Relaxed structures: P-6m2 InSe(0001) on F-43m GaAs(111)B

4 cells of InSe(0001) on 4 of GaAs(111)B, with [11-20] along [10-1]; the film is strained by −0.8% and −0.8% in the plane and +0.7% along its normal. The learned potential PET-MAD placed the film on the substrate, for up to three pairs of terminations. DFT then relaxed up to 6 Å on each side of the interface, with the rest of the substrate held and the rest of the film rigid, and the same atoms of each slab alone.

The strained slab of P-6m2 InSe(0001) alone (32 In and 32 Se atoms), relaxed in r2SCAN+rVV10:
64
Lattice="7.9899 0 0 -3.9949 6.9194 0 0 0 44.8" pbc="T T F"
Se 1.99 1.166 6.96
Se 5.985 1.165 6.96
Se -0.008 4.625 6.959
Se 3.988 4.626 6.96
In -0.008 0.014 8.247
In 3.987 0.012 8.247
In 1.99 3.473 8.247
In 5.984 3.472 8.248
In 3.983 0.007 11.04
In 7.978 0.007 11.04
In 1.986 3.467 11.04
In 5.98 3.466 11.041
Se 1.985 1.161 12.325
Se 5.98 1.161 12.325
Se -0.012 4.621 12.325
Se 3.983 4.621 12.325
Se 3.981 0.013 15.469
Se 7.976 0.013 15.469
Se 1.984 3.473 15.469
Se 5.978 3.473 15.469
In -0.014 2.319 16.753
In 3.981 2.319 16.753
In -2.011 5.779 16.753
In 1.984 5.779 16.753
In -0.013 2.315 19.541
In 3.982 2.315 19.541
In -2.011 5.775 19.541
In 1.984 5.775 19.541
Se 3.982 0.009 20.825
Se 7.977 0.009 20.825
Se 1.984 3.468 20.825
Se 5.979 3.468 20.825
Se 1.983 1.166 23.97
Se 5.978 1.166 23.97
Se -0.014 4.625 23.97
Se 3.981 4.625 23.97
In 3.981 0.012 25.257
In 7.976 0.012 25.257
In 1.983 3.472 25.257
In 5.978 3.472 25.257
In 3.982 0.008 28.045
In 7.977 0.008 28.045
In 1.985 3.468 28.045
In 5.98 3.468 28.045
Se 1.985 1.161 29.333
Se 5.98 1.161 29.333
Se -0.012 4.621 29.333
Se 3.983 4.621 29.333
Se 3.981 0.013 32.477
Se 7.976 0.013 32.477
Se 1.984 3.473 32.477
Se 5.978 3.473 32.477
In -0.014 2.319 33.761
In 3.981 2.319 33.761
In -2.011 5.779 33.761
In 1.984 5.779 33.761
In -0.008 2.327 36.555
In 3.987 2.327 36.555
In -2.005 5.786 36.555
In 1.99 5.786 36.555
Se -0.007 0.019 37.841
Se 3.988 0.019 37.841
Se -2.005 3.478 37.841
Se 1.99 3.478 37.841

The interface (28 As, 28 Ga, 32 In and 32 Se atoms), relaxed in r2SCAN+rVV10:
120
Lattice="7.9899 0 0 -3.9949 6.9194 0 0 0 71.68" pbc="T T F"
As -2.003 5.761 7.662
Ga -2.003 3.704 9.22
Ga -3.782 6.794 9.228
Ga -0.223 6.79 9.23
As 5.984 1.148 9.749
Ga 1.994 3.463 10.104
As 1.994 1.129 10.368
As -0.03 4.619 10.369
As 4.017 4.624 10.372
Ga 5.992 1.155 12.466
Ga 1.997 1.166 12.79
Ga 0.011 4.606 12.79
Ga 3.985 4.607 12.793
As 0 2.307 13.524
As 3.995 2.307 13.524
As -1.998 5.766 13.524
As 1.998 5.766 13.524
Ga 0 2.307 15.97
Ga 3.995 2.307 15.97
Ga -1.998 5.766 15.97
Ga 1.998 5.766 15.97
As 0 0 16.786
As 3.995 0 16.786
As -1.997 3.46 16.786
As 1.997 3.46 16.786
Ga 0 0 19.232
Ga 3.995 0 19.232
Ga -1.997 3.46 19.232
Ga 1.997 3.46 19.232
As 1.998 1.153 20.048
As 5.992 1.153 20.048
As 0 4.613 20.048
As 3.995 4.613 20.048
Ga 1.998 1.153 22.494
Ga 5.992 1.153 22.494
Ga 0 4.613 22.494
Ga 3.995 4.613 22.494
As 0 2.307 23.31
As 3.995 2.307 23.31
As -1.998 5.766 23.31
As 1.998 5.766 23.31
Ga -0.009 2.284 25.754
Ga 3.985 2.309 25.78
Ga -2.02 5.776 25.755
Ga 2.009 5.78 25.754
As 3.99 6.919 26.545
As -1.972 3.478 26.584
As 1.951 3.483 26.579
As -0.006 6.883 26.584
Ga 3.984 0.525 28.969
Ga 2.442 3.197 28.959
Ga 5.528 3.198 28.969
Ga 3.988 6.917 28.972
As 1.919 1.124 30.046
As 6.053 1.112 30.048
As 3.976 4.686 30.046
Se -0.01 2.3 33.13
Se 3.984 2.296 33.114
Se -2.002 5.752 33.126
Se 1.983 5.753 33.129
In 1.993 1.146 34.402
In 5.972 1.148 34.403
In -0.011 4.603 34.422
In 3.984 4.596 34.401
In 1.987 1.141 37.189
In 5.981 1.141 37.189
In -0.011 4.601 37.201
In 3.985 4.6 37.188
Se -0.009 2.293 38.473
Se 3.986 2.293 38.473
Se -2.006 5.753 38.473
Se 1.989 5.753 38.473
Se 1.987 1.145 41.617
Se 5.982 1.145 41.617
Se -0.011 4.605 41.617
Se 3.984 4.605 41.617
In 1.987 3.451 42.901
In 5.982 3.451 42.901
In -0.01 6.911 42.901
In 3.985 6.911 42.901
In 1.988 3.448 45.689
In 5.983 3.448 45.689
In -0.01 6.907 45.689
In 3.985 6.907 45.689
Se 1.988 1.141 46.973
Se 5.983 1.141 46.973
Se -0.01 4.601 46.973
Se 3.985 4.601 46.973
Se -0.011 2.298 50.118
Se 3.984 2.298 50.118
Se -2.008 5.758 50.118
Se 1.987 5.758 50.118
In 1.987 1.145 51.405
In 5.982 1.145 51.405
In -0.011 4.604 51.405
In 3.984 4.604 51.405
In 1.988 1.14 54.194
In 5.983 1.14 54.194
In -0.009 4.6 54.194
In 3.986 4.6 54.194
Se -0.009 2.293 55.481
Se 3.986 2.293 55.481
Se -2.006 5.753 55.481
Se 1.989 5.753 55.481
Se 1.987 1.145 58.626
Se 5.982 1.145 58.626
Se -0.011 4.605 58.626
Se 3.984 4.605 58.626
In 1.987 3.451 59.909
In 5.982 3.451 59.909
In -0.01 6.911 59.909
In 3.985 6.911 59.909
In 1.993 3.459 62.703
In 5.988 3.459 62.703
In -0.004 6.919 62.703
In 3.991 6.919 62.703
Se 1.994 1.151 63.989
Se 5.989 1.151 63.989
Se -0.004 4.611 63.989
Se 3.991 4.611 63.989
